Relaxed surfaces of Ta9PO25 (I-4)

Miller indices refer to the conventional cell with roughly a = 15.6 Å, c = 3.8 Å. A slab's termination, or an adsorbate's site, needn't be the most stable one. Unless it was free, the lattice is the bulk crystal's, which may come from another functional.

A (100) slab (50 O, 2 P and 18 Ta atoms), relaxed in r2SCAN+rVV10:
70
Lattice="3.826 0 0 0 15.576 0 0 0 33.4259" pbc="T T F"
O 1.889 13.645 7.189
Ta 3.801 13.83 7.813
O 3.793 15.499 8.414
O 1.874 1.775 8.966
O 3.809 12.752 9.241
Ta 3.789 1.801 9.478
O 3.775 3.623 9.837
O 1.891 5.364 10.725
O 1.9 11.866 10.98
O 3.799 1.056 11.113
Ta 0.041 5.138 11.133
Ta 3.808 12.205 11.26
O 3.747 6.957 11.871
O 3.81 13.883 11.851
O 2.045 8.839 11.995
O 0.056 4.207 12.666
P 2.839 7.864 12.75
O 1.899 15.568 12.789
Ta 3.814 0.087 12.887
O 0.008 11.25 12.933
O 2.07 6.816 13.653
O 3.824 1.776 13.786
O 3.726 8.606 13.841
Ta 0.043 3.458 14.576
O 1.964 3.971 14.613
Ta 0.022 10.396 14.588
O 3.814 14.673 14.578
O 1.894 10.216 15.082
O 0.056 5.552 15.234
Ta 1.93 6.063 15.445
O 3.774 12.122 15.53
Ta 3.809 13.862 16.23
O 0.097 2.752 16.295
O 1.894 7.658 16.311
O 3.807 9.583 16.653
O 1.894 13.781 16.773
O 3.807 0.13 17.115
O 2.01 5.036 17.131
Ta 1.897 9.502 17.196
O 1.861 11.242 17.896
Ta 0.017 1.725 17.981
O 1.969 2.236 18.191
O 3.807 13.148 18.343
O 0.051 3.817 18.813
O 1.901 8.691 18.848
Ta 1.935 12.968 18.838
Ta 1.956 4.33 18.85
O 1.911 6.012 19.64
O 1.813 14.758 19.585
O 0.157 0.972 19.773
Ta 1.901 7.701 20.539
O 1.921 12.114 20.492
O 3.812 7.796 20.636
P 0.926 15.5 20.675
O 1.969 3.581 20.76
O 0.132 14.525 21.43
O 1.834 0.831 21.555
O 1.897 9.481 21.575
Ta 1.895 11.159 22.166
Ta 1.954 2.65 22.293
O 1.886 6.732 22.313
O 3.813 11.498 22.446
O 3.804 2.424 22.701
O 1.862 4.165 23.589
Ta 1.876 5.987 23.948
O 1.896 10.612 24.185
O 3.787 6.013 24.46
O 1.88 7.865 25.012
Ta 1.888 9.534 25.613
O 3.802 9.719 26.237

A (120) slab (75 O, 3 P and 27 Ta atoms), relaxed in r2SCAN+rVV10:
105
Lattice="3.826 0 0 0 34.829 0 0 0 25.5586" pbc="T T F"
O 0.024 10.131 7.426
O 1.961 34.481 7.713
O 1.955 3.606 7.763
O 3.744 31.635 8.023
O 3.822 28.103 8.344
O 1.937 26.146 8.479
O 1.905 22.212 8.64
O 0.01 24.119 8.572
O 3.79 19.948 8.771
Ta 1.838 28.138 8.801
O 1.97 30.024 8.832
O 1.875 18.291 8.895
O 3.812 16.013 8.973
Ta 1.925 24.353 8.966
Ta 0.021 10.152 9.144
P 2.861 31.327 9.135
O 1.918 14.104 9.174
Ta 1.877 20.481 9.155
Ta 3.786 17.766 9.348
O 0.021 7.89 9.44
O 1.935 9.551 9.378
O 0.006 12.089 9.394
Ta 1.954 34.54 9.411
Ta 1.955 3.51 9.469
O 1.934 5.736 9.557
Ta 0.011 13.939 9.594
O 1.972 1.599 9.756
Ta 1.937 7.479 9.832
O 2.034 32.43 9.792
O 0.042 3.727 10.12
O 0.053 34.467 10.168
O 3.631 30.677 10.448
O 1.839 27.966 10.655
O 1.921 24.422 10.78
O 1.865 20.467 10.933
O 3.754 17.916 11.113
O 0.025 10.042 11.408
O 0.022 14.161 11.384
O 1.817 7.62 11.709
O 1.96 3.855 11.936
O 1.955 34.551 12.001
O 0.096 5.869 12.116
Ta 0.045 34.8 12.165
O 0.054 1.803 12.285
Ta 0.027 3.76 12.35
Ta 3.805 30.919 12.289
O 0.022 32.674 12.389
Ta 1.871 28.151 12.547
O 1.861 30.317 12.507
O 3.78 28.609 12.609
O 1.895 22.412 12.721
P 0.883 6.966 12.779
O 0.006 24.38 12.779
Ta 1.945 24.38 12.779
O 1.895 26.349 12.837
O 3.78 20.151 12.949
Ta 1.871 20.609 13.012
O 1.861 18.443 13.052
Ta 0.027 10.172 13.209
O 0.022 16.087 13.17
O 0.054 12.129 13.274
Ta 3.805 17.842 13.269
O 0.096 8.062 13.443
Ta 0.045 13.961 13.394
O 1.96 10.076 13.622
O 1.955 14.21 13.558
O 1.817 6.312 13.849
O 0.025 3.89 14.151
O 0.022 34.599 14.175
O 3.754 30.845 14.445
O 1.865 28.293 14.626
O 1.921 24.339 14.778
O 1.839 20.794 14.903
O 3.631 18.084 15.111
O 0.042 10.205 15.439
O 0.053 14.293 15.391
Ta 1.937 6.452 15.726
O 1.972 12.333 15.803
O 2.034 16.33 15.767
O 1.934 8.195 16.002
Ta 0.011 34.821 15.964
O 0.021 6.042 16.119
Ta 1.955 10.422 16.089
Ta 1.954 14.22 16.148
O 0.006 1.843 16.165
O 1.935 4.38 16.18
Ta 3.786 30.995 16.21
Ta 0.021 3.779 16.414
P 2.861 17.434 16.424
Ta 1.877 28.279 16.404
O 1.918 34.657 16.384
Ta 1.925 24.408 16.593
O 3.812 32.747 16.586
O 1.97 18.737 16.727
O 1.875 30.47 16.664
Ta 1.838 20.623 16.757
O 3.79 28.813 16.787
O 1.905 26.548 16.919
O 0.01 24.642 16.987
O 1.937 22.614 17.08
O 3.822 20.658 17.214
O 3.744 17.126 17.536
O 1.955 10.326 17.795
O 1.961 14.279 17.846
O 0.024 3.801 18.133

A (120) slab (125 O, 5 P and 45 Ta atoms), relaxed in r2SCAN+rVV10 with the first 67 atoms held:
175
Lattice="3.826 0 0 0 34.829 0 0 0 32.5244" pbc="T T F"
Ta 1.883 20.572 12.823
O 1.903 22.395 12.832
O 3.792 20.063 12.962
Ta 0.03 13.975 13.105
O 0.03 16.008 13.124
Ta 3.819 17.819 13.066
O 1.875 18.345 13.093
Ta 0.007 10.162 13.184
O 0.118 8.135 13.327
O 0.065 12.085 13.282
O 1.947 14.115 13.614
O 1.951 10.135 13.709
O 1.795 6.418 13.948
O 3.796 3.828 14.186
O 0.01 34.776 14.277
O 3.761 30.843 14.416
O 1.848 28.366 14.626
O 1.923 24.433 14.764
O 1.883 20.552 14.856
O 3.708 17.962 15.093
O 0.038 14.245 15.332
O 0.034 10.266 15.427
O 2.031 16.246 15.714
O 1.978 12.295 15.759
O 3.788 6.036 15.949
O 1.943 8.372 15.917
Ta 1.943 10.405 15.937
Ta 1.92 14.218 15.858
Ta 1.906 6.561 15.976
O 1.879 4.318 16.079
O 3.816 1.985 16.21
Ta 3.796 3.809 16.219
Ta 0 0 16.262
O 1.913 0 16.262
P 2.869 17.414 16.262
Ta 3.796 31.02 16.306
O 3.816 32.844 16.315
O 1.879 30.511 16.445
Ta 1.906 28.268 16.549
Ta 1.943 24.424 16.588
O 1.943 26.457 16.607
O 3.788 28.793 16.575
Ta 1.92 20.611 16.667
O 2.031 18.583 16.81
O 1.978 22.534 16.765
O 0.034 24.563 17.097
O 0.038 20.584 17.192
O 3.708 16.867 17.431
O 1.883 14.277 17.669
O 1.923 10.396 17.76
O 1.848 6.463 17.899
O 3.761 3.986 18.109
O 0.01 0.053 18.247
O 3.796 31.001 18.338
O 1.795 28.411 18.576
O 1.951 24.694 18.815
O 1.947 20.714 18.91
O 0.065 22.744 19.242
O 0.118 26.694 19.197
Ta 0.007 24.667 19.34
O 1.875 16.484 19.432
O 0.03 18.821 19.4
Ta 0.03 20.854 19.419
Ta 3.819 17.01 19.458
O 3.792 14.766 19.562
O 1.903 12.434 19.692
Ta 1.883 14.257 19.702
O 0.03 10.089 7.345
O 1.939 3.646 7.799
O 1.916 34.435 7.875
O 3.764 31.71 8.181
O 0.018 24.041 8.533
O 1.944 26.124 8.548
O 0.012 28.086 8.484
O 3.81 19.811 8.647
O 1.917 22.092 8.568
O 3.825 15.938 8.841
O 1.895 18.159 8.809
Ta 1.932 24.36 8.945
Ta 1.872 28.176 8.948
O 1.991 30.067 8.864
O 1.922 14.04 8.98
Ta 1.897 20.386 9.032
Ta 0.031 10.082 9.061
O 0.013 12.074 9.235
Ta 3.808 17.711 9.24
O 1.944 9.581 9.348
P 2.897 31.309 9.301
O 0.035 7.935 9.449
Ta 0.011 13.898 9.363
Ta 1.941 3.485 9.517
O 1.93 5.757 9.546
Ta 1.93 34.485 9.598
O 1.964 1.626 9.736
Ta 1.955 7.467 9.868
O 2.032 32.429 9.904
O 0.028 3.775 10.145
O 0.038 34.489 10.261
O 3.643 30.678 10.549
O 1.866 27.993 10.741
O 1.925 24.306 10.761
O 1.887 20.347 10.85
O 3.794 17.811 11.054
O 0.013 14.097 11.219
O 0.01 10.181 11.39
O 1.841 7.608 11.719
O 1.945 3.91 11.926
O 0.096 5.885 12.149
O 1.947 34.651 12.051
O 0.049 1.859 12.243
Ta 0.011 3.711 12.339
O 0.04 32.739 12.439
Ta 0.03 34.78 12.431
O 1.87 30.349 12.503
Ta 3.822 30.964 12.48
O 3.788 28.652 12.613
Ta 1.88 28.273 12.741
P 0.916 6.931 12.832
O 0.001 24.296 12.763
Ta 1.912 24.504 12.762
O 1.906 26.363 12.787
O 1.906 8.466 19.737
P 0.916 27.898 19.692
Ta 1.88 6.556 19.783
Ta 1.912 10.325 19.762
O 0.001 10.533 19.761
O 3.788 6.177 19.912
Ta 3.822 3.865 20.045
O 1.87 4.48 20.021
Ta 0.03 0.049 20.094
O 0.04 2.09 20.085
Ta 0.011 31.118 20.185
O 0.049 32.97 20.282
O 0.096 28.944 20.375
O 1.947 0.178 20.473
O 1.945 30.919 20.599
O 1.841 27.221 20.805
O 0.01 24.648 21.134
O 0.013 20.732 21.306
O 3.794 17.018 21.47
O 1.887 14.482 21.674
O 1.866 6.836 21.783
O 1.925 10.523 21.763
O 3.643 4.151 21.975
O 0.038 0.34 22.263
O 0.028 31.054 22.38
O 2.032 2.4 22.621
Ta 1.955 27.362 22.656
O 1.964 33.203 22.789
Ta 1.93 0.344 22.927
O 1.93 29.072 22.979
Ta 1.941 31.344 23.008
O 0.035 26.894 23.075
P 2.897 3.52 23.224
Ta 0.011 20.931 23.162
O 1.944 25.248 23.177
Ta 3.808 17.118 23.284
O 0.013 22.755 23.29
Ta 1.897 14.443 23.492
O 1.922 20.789 23.544
Ta 0.031 24.747 23.463
Ta 1.872 6.653 23.577
Ta 1.932 10.469 23.579
O 1.991 4.762 23.661
O 1.895 16.67 23.715
O 3.825 18.891 23.684
O 3.81 15.018 23.877
O 0.012 6.743 24.041
O 1.944 8.705 23.976
O 0.018 10.788 23.991
O 1.917 12.737 23.957
O 3.764 3.119 24.344
O 1.916 0.394 24.649
O 1.939 31.183 24.726
O 0.03 24.74 25.179
